Relaxed surfaces of Bi2O3 (R3)

Miller indices refer to the conventional cell with roughly a = 14.6 Å, c = 17.7 Å. A slab's termination, or an adsorbate's site, needn't be the most stable one. Unless it was free, the lattice is the bulk crystal's, which may come from another functional.

A (10-11) slab (24 Bi and 36 O atoms), relaxed in r2SCAN with the first 25 atoms held:
60
Lattice="10.2682 0 0 -0.0595 10.268 0 0 0 24.7265" pbc="T T F"
O 8.222 1.864 10.4
O 1.817 8.166 10.467
Bi 2.892 10.068 10.543
Bi 6.744 0.194 10.56
Bi 5.218 6.973 10.611
Bi 4.81 3.246 10.741
O 1.274 1.33 10.8
O 2.417 4.991 10.976
O 7.658 4.992 11.124
O 3.573 2.43 12.225
Bi 1.538 2.912 12.301
Bi 8.281 2.94 12.303
Bi 1.64 6.727 12.323
O 6.34 7.492 12.312
O 6.275 2.426 12.375
O 3.644 7.38 12.528
Bi 8.274 6.733 12.697
O 2.399 4.984 13.715
O 8.539 1.264 13.835
O 1.263 8.546 13.786
O 7.554 5.162 13.883
O 1.53 1.539 14.062
Bi 2.844 10.045 14.068
Bi 6.658 10.066 14.192
Bi 4.721 6.779 14.273
O 8.886 7.389 7.42
Bi 3.139 1.773 7.503
O 1.215 2.439 7.523
Bi 7.082 8.278 7.632
O 1.753 6.744 7.813
O 2.558 0.056 8.544
Bi 0.468 8.062 8.608
O 7.612 9.944 8.748
Bi 1.69 4.804 8.942
O 3.443 3.185 9.014
Bi 10.147 1.622 9.141
Bi 8.448 5.25 9.191
O 6.947 7.029 9.336
O 10.12 3.66 9.712
O 5.174 1.373 9.857
O 10.035 6.407 9.883
O 4.926 8.924 10.069
Bi 4.86 3.139 14.326
O 8.235 8.332 14.333
O 4.904 1.122 14.859
O 10.031 3.569 14.966
O 10.078 6.279 15.082
O 5.026 8.657 15.227
Bi 10.088 8.299 15.344
Bi 9.901 1.51 15.432
O 6.641 3.277 15.652
Bi 1.921 4.806 15.726
Bi 8.444 4.74 15.77
O 3.198 6.834 15.946
O 3.525 3.529 15.992
O 7.353 0.122 16.165
O 2.436 9.742 16.152
Bi 3.838 8.542 16.972
O 8.727 2.505 17.144
Bi 6.778 1.854 17.169

A (10-11) slab (24 Bi and 36 O atoms), relaxed in r2SCAN with the first 26 atoms held:
60
Lattice="10.2682 0 0 -0.0595 10.268 0 0 0 24.9145" pbc="T T F"
O 1.817 8.166 10.467
Bi 2.892 10.068 10.543
Bi 6.744 0.194 10.56
Bi 5.218 6.973 10.611
Bi 4.81 3.246 10.741
O 1.274 1.33 10.8
O 2.417 4.991 10.976
O 7.658 4.992 11.124
O 3.573 2.43 12.225
Bi 1.538 2.912 12.301
Bi 8.281 2.94 12.303
Bi 1.64 6.727 12.323
O 6.34 7.492 12.312
O 6.275 2.426 12.375
O 3.644 7.38 12.528
Bi 8.274 6.733 12.697
O 2.399 4.984 13.715
O 8.539 1.264 13.835
O 1.263 8.546 13.786
O 7.554 5.162 13.883
O 1.53 1.539 14.062
Bi 2.844 10.045 14.068
Bi 6.658 10.066 14.192
Bi 4.721 6.779 14.273
Bi 4.992 3.172 14.404
O 8.096 8.21 14.366
O 1.205 2.484 7.43
Bi 3.059 1.684 7.493
Bi 7.827 8.49 7.786
Bi 1.054 7.969 8.533
O 2.322 10.201 8.493
O 7.041 10.193 8.476
O 9.634 9.134 8.668
Bi 1.722 4.63 9.024
O 3.254 3.027 9.085
Bi 10.119 1.54 9.193
Bi 8.362 5.113 9.215
O 10.127 6.306 9.177
O 7.196 7.107 9.233
O 10.216 3.671 9.682
O 5.097 1.332 9.924
O 4.857 8.895 10.052
O 8.243 1.828 10.377
O 10.044 6.292 14.739
O 9.968 3.532 14.813
O 4.951 1.165 14.875
O 4.871 8.725 14.868
Bi 9.91 1.496 15.444
Bi 10.102 8.27 15.426
O 6.725 3.306 15.691
Bi 8.564 4.792 15.73
Bi 1.958 4.858 15.753
O 3.16 6.738 15.765
O 3.648 3.687 15.997
O 2.275 9.84 16.047
O 7.443 0.154 16.12
O 8.813 2.514 17.146
Bi 6.868 1.844 17.193
Bi 2.832 8.239 17.246
O 0.953 7.5 17.255

A (0001) slab (48 Bi and 72 O atoms), relaxed in r2SCAN with the first 54 atoms held:
120
Lattice="14.5634 0 0 7.2817 12.6122 0 0 0 25.2852" pbc="T T F"
Bi 15.996 5.116 10.307
Bi 10.996 8.814 10.307
Bi 16.699 11.295 10.307
O 15.349 2.562 10.509
O 9.108 10.651 10.509
O 19.233 12.012 10.509
O 12.847 4.304 10.773
O 18.976 8.973 10.773
O 11.868 11.947 10.773
Bi 8.244 2.201 10.996
Bi 5.066 4.372 10.996
Bi 8.535 6.039 10.996
O 7.282 4.204 11.221
Bi 13.443 2.397 11.404
Bi 20.33 10.443 11.404
Bi 9.918 12.384 11.404
O 6.462 1.505 11.842
O 10.029 4.843 11.842
O 5.355 6.264 11.842
O 17.221 4.79 11.931
O 10.101 7.916 11.931
O 16.368 12.519 11.931
Bi 11.956 5.607 12.161
Bi 18.293 7.551 12.161
Bi 13.441 12.066 12.161
O 14.611 3.22 13.124
O 10.047 10.961 13.124
O 19.033 11.043 13.124
Bi 10.862 0.606 13.269
Bi 2.376 2.903 13.269
Bi 8.608 9.103 13.269
O 4.542 0.522 13.477
O 9.094 2.147 13.507
O 4.594 3.663 13.507
O 11.84 3.673 13.477
O 8.157 6.802 13.507
O 5.463 8.417 13.477
Bi 5.978 2.393 14.35
Bi 9.502 3.98 14.35
Bi 6.365 6.239 14.35
Bi 15.558 6.429 14.471
Bi 12.352 8.536 14.471
Bi 15.78 10.259 14.471
O 7.282 4.204 14.678
O 14.563 8.408 14.813
Bi 13.315 3.3 14.883
O 16.621 4.196 14.916
O 9.887 8.733 14.916
Bi 19.611 9.881 14.883
Bi 10.764 12.043 14.883
O 17.183 12.296 14.916
O 12.411 1.203 14.953
O 2.118 1.262 14.953
O 7.316 10.147 14.953
O 10.125 2.382 7.261
O 4.282 2.652 7.261
O 7.438 7.578 7.261
Bi 8.576 0.895 7.544
Bi 3.768 4.738 7.544
Bi 9.501 6.98 7.544
O 11.672 5.077 7.682
O 18.894 7.57 7.682
O 13.124 12.578 7.682
O 16.374 6.047 8.132
O 11.613 8.02 8.132
O 15.702 11.157 8.132
Bi 13.112 6.635 8.495
Bi 16.825 8.038 8.495
Bi 13.753 10.551 8.495
Bi 12.319 0.187 8.574
Bi 1.284 1.85 8.574
Bi 8.242 10.575 8.574
Bi 5.028 1.459 8.79
Bi 10.786 3.625 8.79
Bi 6.031 7.528 8.79
O 14.563 8.408 8.795
O 0 0 8.865
O 7.442 1.92 9.043
O 5.223 5.207 9.043
O 9.18 5.485 9.043
O 9.909 0.442 9.21
O 2.71 3.81 9.21
O 9.226 8.36 9.21
O 2.765 0.599 9.253
O 12.662 2.095 9.253
O 6.418 9.918 9.253
O 12.169 6.903 10.47
O 17.064 7.087 10.47
O 14.457 11.235 10.47
O 13.741 5.72 15.277
O 17.303 9.04 15.277
O 12.647 10.464 15.277
Bi 8.75 0.888 16.229
O 4.855 2.71 16.241
O 9.789 2.85 16.241
Bi 3.675 4.59 16.229
O 7.201 7.052 16.241
Bi 9.419 7.134 16.229
O 16.4 6.511 16.429
O 12.002 7.766 16.429
O 15.288 10.947 16.429
Bi 12.374 0.214 16.81
Bi 1.28 1.789 16.81
Bi 8.191 10.609 16.81
O 0 0 16.987
O 5.681 0.126 17.158
O 11.614 4.856 17.158
Bi 13.131 6.196 17.23
O 4.551 7.629 17.158
Bi 17.195 8.274 17.23
Bi 13.363 10.754 17.23
O 2.782 0.618 17.718
O 12.637 2.101 17.718
O 6.425 9.894 17.718
O 10.145 0.782 17.78
O 2.886 3.436 17.78
O 8.814 8.395 17.78
Bi 4.458 1.762 18.093
Bi 10.808 2.979 18.093
Bi 6.579 7.871 18.093

A (02-21) slab (48 Bi and 72 O atoms), relaxed in r2SCAN with the first 48 atoms held:
120
Lattice="14.4793 0 0 -7.1553 12.5877 0 0 0 26.2147" pbc="T T F"
O 7.12 10.256 11.13
O 1.926 1.369 11.186
Bi 1.161 3.607 11.182
Bi -5.182 9.99 11.241
O 4.484 8.985 11.331
Bi 3.537 11.741 11.341
O -2.829 12.3 11.314
O -1.985 4.177 11.391
O 0.761 5.893 11.392
O -2.726 8.998 11.366
O 1.916 10.429 11.541
Bi 4.716 4.024 11.879
Bi 2.289 8.391 11.895
O -0.009 8.478 11.943
Bi 8.708 2.207 12.041
Bi -1.083 6.584 11.999
Bi 8.4 6.553 12.04
Bi -1.302 10.243 12.179
O 2.717 3.813 12.604
O 9.867 0.571 12.673
O 5.328 2.25 12.732
O 8.887 8.5 12.651
Bi 3.234 0.682 12.811
O 6.444 6.662 12.8
Bi 5.845 9.42 12.832
O 9.879 3.66 12.905
O -4.901 11.276 13.045
Bi 12.217 3.07 13.17
O -0.036 3.275 13.182
O 4.459 11.055 13.259
O -2.087 9.639 14.206
O 5.31 0.02 14.323
O 7.887 1.455 14.294
O -2.523 4.787 14.342
O 8.968 6.357 14.303
Bi -3.536 7.912 14.307
O 4.562 7.982 14.339
Bi 1.065 11.933 14.335
O 4.464 4.918 14.352
Bi 2.469 5.581 14.373
O 14.241 0.099 14.641
O 7.156 4.206 14.611
Bi 6.104 6.17 14.809
Bi 0.768 2.138 14.868
Bi -6.15 10.889 14.856
Bi 6.011 2.178 14.959
Bi 9.263 4.479 15.127
Bi 4.762 12.544 15.058
O 0.299 11.405 7.207
Bi -1.667 11.203 7.692
O -3.518 6.346 8.179
O 5.035 0.528 8.371
Bi 3.923 3.711 8.403
O 5.236 5.26 8.406
Bi 8.087 7.673 8.381
O 5.843 8.259 8.391
Bi 9.801 1.348 8.453
O 12.186 3.456 8.508
O -0.092 8.533 8.464
O 8.105 9.796 8.468
O 11.719 0.575 8.603
O 0.596 2.367 8.732
Bi 1.151 10.345 8.886
Bi 0.705 6.704 9.092
Bi -2.869 8.096 9.063
Bi 1.763 0.707 9.15
Bi 6.276 10.493 9.169
O 7.217 12.459 9.278
Bi 13.089 1.862 9.6
Bi 11.075 4.697 9.713
O -0.803 10.98 9.66
O 1.878 12.5 9.731
Bi 5.048 6.944 9.773
O 2.765 4.58 9.861
O 2.27 7.887 9.867
O -1.525 6.606 9.962
O 9.611 7.985 9.956
O 4.767 2.69 10.085
O 9.929 2.57 10.165
O 7.172 6.862 10.166
Bi 5.852 0.779 10.292
O 1.91 4.099 15.739
O -4.62 8.993 15.701
O 2.585 11.934 15.729
Bi -2.276 11.266 15.844
O -4.774 12.152 15.836
O -0.903 2.657 15.99
O -2.499 7.124 16.041
O 5.417 10.811 15.986
O -0.062 11.254 16.044
O 2.856 6.693 16.178
Bi 3.868 8.795 16.214
Bi -1.512 5.094 16.264
O 7.036 1.67 17.001
O 9.157 5.618 17.1
Bi 8.596 7.979 17.13
O 11.536 3.931 17.23
O 5.69 8.506 17.205
O 11.637 0.759 17.301
Bi 9.399 1.651 17.255
Bi 3.259 3.461 17.29
O 4.403 0.561 17.44
O 8.113 10.182 17.427
O 1.756 2.053 17.607
O 14.349 0.1 17.795
Bi 1.082 10.884 17.849
Bi -5.065 12.544 17.899
Bi 13.214 1.882 17.968
Bi 1.71 6.638 17.993
Bi -2.341 8.054 17.969
Bi 6.131 10.55 17.957
O 2.785 8.268 18.398
O -1.919 6.137 18.459
O -4.333 8.014 18.527
O 8.748 0.165 18.571
O 2.713 4.9 18.644
Bi 6.088 0.841 18.674
Bi 10.31 4.878 18.709
O -0.792 11.33 18.661
O 9.476 2.959 18.87

A (11-20) slab (48 Bi and 72 O atoms), relaxed in r2SCAN with the first 56 atoms held:
120
Lattice="10.2682 0 0 -0.1189 14.4788 0 0 0 29.0706" pbc="T T F"
O 5.237 6.487 11.643
O 8.282 7.224 11.699
O 2.509 4.505 11.788
O 2.458 11.774 11.824
O 7.613 12.02 11.816
O 10.138 13.552 11.772
Bi 3.337 2.317 11.905
O 7.574 4.527 11.9
O 3.312 0.018 11.994
Bi 7.062 2.527 12.3
Bi 1.597 9.311 12.296
Bi 8.34 9.332 12.278
O 1.333 7.131 12.36
O 8.983 1.858 12.6
O 3.632 8.917 12.585
O 6.334 9.021 12.693
O 1.474 1.928 12.795
Bi 6.804 6.16 12.996
Bi 1.902 13.193 13.208
Bi 3.011 5.87 13.264
Bi 0.274 3.54 13.391
Bi 8.508 13.088 13.389
Bi 5.052 10.986 13.595
O 5.066 4.604 13.662
O 10.004 11.649 13.692
O 7.153 2.88 14.512
O 8.598 9.237 14.546
O 1.589 9.592 14.512
O 6.824 11.952 14.47
O 3.574 12.422 14.512
O 1.935 4.475 14.559
O 10.164 2.711 15.297
O 5.029 9.972 15.387
Bi 5.337 3.737 15.507
Bi 10.088 10.557 15.474
Bi 8.473 1.538 15.728
Bi 2.963 8.354 15.765
Bi 6.777 8.457 15.838
Bi 1.87 1.08 15.944
O 6.459 5.308 16.338
O 1.217 12.644 16.324
O 8.746 12.64 16.317
O 3.763 5.383 16.569
O 1.382 7.097 16.629
Bi 6.811 12.012 16.647
Bi 3.202 12.282 16.732
Bi 1.759 4.777 16.888
O 0.128 0.733 17.131
Bi 8.393 5.046 17.148
O 7.419 10.018 17.117
O 3.253 14.455 17.071
O 2.536 2.598 17.169
O 7.777 2.703 17.273
O 8.215 7.271 17.277
O 5.037 8.042 17.331
O 2.469 9.733 17.259
O 7.6 10.589 7.092
O 7.292 3.579 7.45
Bi 0.153 4.188 7.627
O 2.21 3.517 7.708
Bi 8.755 9.071 8.08
Bi 7.806 1.63 8.186
O 0.229 10.114 8.257
Bi 2.744 1.266 8.358
O 9.838 2.279 8.35
Bi 6.013 10.782 8.39
Bi 1.745 8.345 8.679
O 8.924 5.301 9.076
O 1.164 5.468 9.125
O 6.583 12.631 9.113
Bi 6.987 4.648 9.203
O 3.811 12.478 9.297
O 4.626 0.956 9.436
O 1.367 14.347 9.371
Bi 3.063 4.784 9.495
O 7.51 9.861 9.686
O 3.266 7.118 9.797
Bi 1.865 11.925 9.758
O 8.463 0.118 9.935
O 0.066 7.979 9.923
O 2.588 9.785 9.932
O 7.352 2.689 9.976
Bi 8.551 12.482 9.954
O 2.418 2.533 10.061
Bi 4.855 13.758 10.582
Bi 0.046 0.97 10.726
Bi 10.072 6.139 10.923
Bi 4.762 8.374 10.875
Bi 10.163 8.144 18.051
Bi 4.922 1.211 18.205
Bi 10.043 13.4 18.186
Bi 4.82 6.066 18.358
O 8.272 0.032 18.84
O 5.182 13.765 18.903
O 2.538 4.624 19.011
O 7.866 4.622 19.101
Bi 3.448 9.337 19.101
O 7.581 11.779 19.134
O 0.055 6.434 19.213
O 3.225 7.228 19.204
O 2.338 11.762 19.231
Bi 7.079 9.744 19.317
Bi 1.733 2.097 19.366
Bi 8.374 2.173 19.369
O 1.292 0.054 19.553
O 3.714 1.725 19.838
O 8.956 9.223 19.76
O 6.371 1.88 19.855
O 1.492 9.105 19.937
Bi 6.685 13.294 20.283
Bi 1.732 5.883 20.427
Bi 0.741 10.939 20.52
O 5.203 4.954 20.629
O 5.152 11.783 20.736
Bi 3.327 12.849 20.802
O 0.169 4.334 20.886
Bi 8.611 5.287 20.969
Bi 5.611 3.203 21.452
O 7.73 3.472 21.588
O 2.215 11.404 21.9
